Relaxed crystal structures

ThZnPN (R-3m), relaxed in r2SCAN+rVV10:
{"group": "R-3m", "cell": {"a": 3.997, "c": 31.29}, "sites": [["Th", "6c", 0, 0, 0.3803], ["Zn", "6c", 0, 0, 0.804], ["P", "6c", 0, 0, 0.1153], ["N", "6c", 0, 0, 0.3045]]}

ThZnPN (P4/nmm), relaxed in r2SCAN+rVV10:
{"group": "P4/nmm", "origin": 2, "cell": {"a": 4.009, "c": 8.845}, "sites": [["Th", "2c", 0.25, 0.25, 0.1332], ["Zn", "2b", 0.75, 0.25, 0.5], ["P", "2c", 0.25, 0.25, 0.6638], ["N", "2a", 0.75, 0.25, 0]]}

Th2ZnP2O2 (P-4m2), relaxed in r2SCAN+rVV10:
{"group": "P-4m2", "cell": {"a": 3.886, "c": 8.322}, "sites": [["Th", "2g", 0, 0.5, 0.1655], ["Zn", "1d", 0, 0, 0.5], ["P", "2g", 0, 0.5, 0.6715], ["O", "1a", 0, 0, 0], ["O", "1b", 0.5, 0.5, 0]]}

HfZnPN (R-3m), relaxed in r2SCAN:
{"group": "R-3m", "cell": {"a": 3.719, "c": 29.77}, "sites": [["Hf", "6c", 0, 0, 0.3756], ["Zn", "6c", 0, 0, 0.8048], ["P", "6c", 0, 0, 0.1088], ["N", "6c", 0, 0, 0.3047]]}

ScCuZnP2 (P3m1), relaxed in r2SCAN+rVV10:
{"group": "P3m1", "cell": {"a": 3.841, "c": 6.296}, "sites": [["Sc", "1a", 0, 0, 0], ["Zn", "1b", "1/3", "2/3", 0.6069], ["Cu", "1c", "2/3", "1/3", 0.3465], ["P", "1b", "1/3", "2/3", 0.2268], ["P", "1c", "2/3", "1/3", 0.7418]]}
